Relaxed structures from a DFT study of these cases:
- B2H6 adsorbed on amorphous Si3N4 with 4.3 NH2 and 4.3 NH per nm²
- the reaction B2H6 → B2H6* (in which its B-H bond parts) on amorphous Si3N4 with 4.3 NH2 and 4.3 NH per nm²
- the reaction N-H* + B2H6 → N-B2H5* + H2 on amorphous Si3N4 with 4.3 NH2 and 4.3 NH per nm²

They can include metastable forms and reference structures, such as a clean host or a free molecule. Learned potentials proposed many of the starting structures, and made any amorphous part.

A slab (B2H32N46Si31), relaxed in r2SCAN+rVV10 with the first 39 atoms held:
111
Lattice="10.7284 0 0 0.5929 10.8538 0 0 0 27.5" pbc="T T F"
H 2.188 4.547 6
H 5.754 2.33 6.18
H 10.494 4.26 6.169
H 3.997 7.335 6.398
H 6.981 8.052 6.418
H 3.483 2.948 6.589
H 6.258 10.457 6.727
H 5.228 4.858 6.786
Si 1.007 4.578 6.898
H 1.956 8.568 7.009
H 10.335 1.802 7.178
N 3.734 6.919 7.282
Si 5.192 1.868 7.478
N 3.711 2.662 7.536
N 8.811 6.255 7.483
H 2.967 10.382 7.474
N 5.474 0.144 7.553
H 8.732 0.884 7.606
H 11.187 8.916 7.608
N 0.959 6.191 7.706
Si 7.428 7.49 7.714
N 8.138 0.096 7.828
Si 4.791 5.75 7.882
Si 2.231 7.385 7.867
N 10.335 8.554 8.019
N 1.193 3.546 8.276
Si 10.277 6.88 8.401
N 3.258 10.443 8.433
Si 10.619 2.415 8.501
N 6.178 6.616 8.522
Si 6.696 0.455 8.708
N 6.376 2.136 8.84
Si 2.89 3.427 8.774
Si 9.291 9.658 8.783
Si 8.696 4.95 8.914
N 7.897 8.588 8.904
N 9.094 3.269 8.985
N 3.942 4.813 9.137
N 2.371 7.853 9.543
Si 2.262 0.795 9.616
N 0.539 1.136 9.56
Si 3.487 9.26 9.627
Si 7.498 3.029 9.839
N 9.799 5.965 9.784
N 7.275 4.74 9.893
N 3.069 2.265 10.005
N 4.98 8.624 9.997
Si 6.639 8.917 10.04
Si 6.424 6.199 10.215
N 7.102 10.53 10.345
N 9.645 10.521 10.316
Si 3.919 5.095 10.824
N 3.432 10.559 10.803
Si 10.527 0.266 10.897
Si 1.965 7.065 11.103
N 7.038 7.588 11.097
N 5.012 6.283 11.248
N 2.295 5.339 11.277
Si 10.032 5.747 11.442
N 7.793 2.459 11.46
Si 8.424 10.339 11.511
Si 3.653 2.451 11.629
N 4.635 3.793 11.598
Si 4.701 7.944 11.613
N 0.967 9.678 11.605
N 10.521 4.114 11.804
N 11.109 7.052 11.76
N 3.035 7.99 12.144
N 4.744 1.271 12.242
N 10.489 1.354 12.27
Si 9.44 2.772 12.277
Si 4.383 10.706 12.258
Si 1.437 4.252 12.39
Si 10.637 8.577 12.422
N 8.958 8.863 12.373
Si 6.454 1.777 12.543
H 5.105 4.011 12.472
N 8.728 6.026 12.512
Si 7.918 7.509 12.543
N 2.229 2.708 12.607
N 5.268 9.277 12.581
Si 2.146 9.367 12.836
N 7.389 0.392 12.902
Si 1.279 1.39 13.238
H 8.571 5.318 13.22
N 2.95 10.829 13.305
H 5.753 9.115 13.457
H 7.85 10.67 13.721
N 6.202 2.887 13.822
N 9.044 3.242 13.905
N 0.859 8.819 13.871
N 1.345 4.91 13.993
H 1.08 5.887 14.028
N 7.032 7.634 14.034
H 6.963 3.44 14.187
H 6.395 6.876 14.251
H 9.867 3.633 14.358
H 8.673 2.508 14.496
H 5.451 2.725 14.474
H 2.18 4.78 14.55
H 0.952 8.179 14.645
H 7.615 7.799 14.844
N 0.774 1.711 14.854
H 10.587 1.36 15.098
H 2.672 2.649 15.668
B 1.545 2.313 15.876
H 0.915 3.401 16.497
H 1.524 1.617 17.074
B 0.865 2.623 17.498
H 10.462 2.291 17.687
H 1.53 3.119 18.351

A slab (B2H34N46Si31), relaxed in r2SCAN+rVV10 with the first 39 atoms held:
113
Lattice="10.7284 0 0 0.5929 10.8538 0 0 0 27.5" pbc="T T F"
H 2.188 4.547 6
H 5.754 2.33 6.18
H 10.494 4.26 6.169
H 3.997 7.335 6.398
H 6.981 8.052 6.418
H 3.483 2.948 6.589
H 6.258 10.457 6.727
H 5.228 4.858 6.786
Si 1.007 4.578 6.898
H 1.956 8.568 7.009
H 10.335 1.802 7.178
N 3.734 6.919 7.282
Si 5.192 1.868 7.478
N 3.711 2.662 7.536
N 8.811 6.255 7.483
H 2.967 10.382 7.474
N 5.474 0.144 7.553
H 8.732 0.884 7.606
H 11.187 8.916 7.608
N 0.959 6.191 7.706
Si 7.428 7.49 7.714
N 8.138 0.096 7.828
Si 4.791 5.75 7.882
Si 2.231 7.385 7.867
N 10.335 8.554 8.019
N 1.193 3.546 8.275
Si 10.277 6.88 8.401
N 3.258 10.443 8.433
Si 10.619 2.415 8.501
N 6.178 6.616 8.522
Si 6.696 0.455 8.708
N 6.376 2.136 8.839
Si 2.89 3.427 8.774
Si 9.291 9.658 8.783
Si 8.696 4.95 8.914
N 7.897 8.588 8.904
N 9.094 3.269 8.985
N 3.942 4.813 9.137
N 2.371 7.853 9.543
Si 2.258 0.793 9.615
N 0.538 1.141 9.567
Si 3.487 9.263 9.632
Si 7.494 3.03 9.841
N 9.808 5.957 9.79
N 7.275 4.743 9.892
N 3.082 2.257 9.987
N 4.979 8.627 10.003
Si 6.639 8.917 10.043
Si 6.426 6.204 10.218
N 7.102 10.531 10.343
N 9.642 10.52 10.318
Si 3.931 5.1 10.819
N 3.422 10.561 10.808
Si 10.524 0.262 10.904
Si 1.958 7.085 11.102
N 7.042 7.59 11.099
N 5.012 6.29 11.247
N 2.301 5.352 11.27
N 7.783 2.463 11.463
Si 10.023 5.755 11.456
Si 8.42 10.335 11.515
Si 3.674 2.444 11.6
N 4.651 3.79 11.58
Si 4.694 7.949 11.622
N 0.96 9.674 11.613
N 11.108 7.05 11.778
N 10.517 4.12 11.86
N 3.027 8 12.142
N 4.739 1.265 12.233
N 10.486 1.357 12.275
Si 9.412 2.755 12.297
Si 1.459 4.225 12.299
Si 4.369 10.707 12.268
Si 10.631 8.58 12.444
N 8.953 8.861 12.381
N 2.231 2.704 12.542
H 5.059 4.033 12.478
N 8.717 6.023 12.52
Si 6.441 1.776 12.555
Si 7.906 7.51 12.558
N 5.255 9.281 12.591
N 7.379 0.39 12.897
Si 2.134 9.372 12.854
Si 1.277 1.417 13.229
H 8.583 5.322 13.243
N 2.931 10.844 13.314
H 5.744 9.12 13.466
H 7.88 10.692 13.737
N 6.173 2.836 13.863
N 8.975 3.185 13.918
H 1.21 5.969 13.865
N 0.856 8.818 13.884
N 1.541 5.005 13.951
H 3.775 5.549 13.967
N 7.013 7.632 14.036
H 6.824 3.538 14.171
H 6.341 6.904 14.249
H 8.412 2.486 14.391
H 5.291 2.85 14.35
H 9.824 3.265 14.474
H 0.894 4.547 14.596
B 2.948 5.022 14.674
H 0.948 8.213 14.691
N 0.83 1.98 14.798
H 7.574 7.803 14.861
H 3.254 3.935 15.08
H 0.197 1.379 15.313
H 1.624 2.187 15.394
H 2.99 5.904 15.617
H 1.299 6.801 16.057
B 2.01 5.934 16.521
H 1.46 4.874 16.67
H 2.707 6.279 17.436
